Relaxed point defects in ErNi2B2 (C2/c)

Each is one defect in a periodic cell, named by the atoms that it adds and removes. Nearby atoms may have rearranged, and its site needn't be the most stable one. Unless it was free, the lattice is the bulk crystal's, which may come from another functional.

One interstitial H atom (B4Er2HNi4), relaxed in r2SCAN with the lattice free:
11
Lattice="-4.1666 -2.6135 0.001 4.1813 -2.6359 0.0001 -4.1126 0.0111 5.4522" pbc="T T T"
B 1.391 -0.954 0.104
Ni -3.857 -2.151 1.039
Er -0.941 -2.042 1.301
Ni 1.958 -2.168 1.604
B -3.29 -0.954 2.53
B -4.82 -1.74 2.799
H -0.926 -1.906 3.647
Ni -5.924 -3.096 3.781
Er -3 -3.231 4.053
Ni -0.085 -3.149 4.307
B -5.346 -4.313 5.335
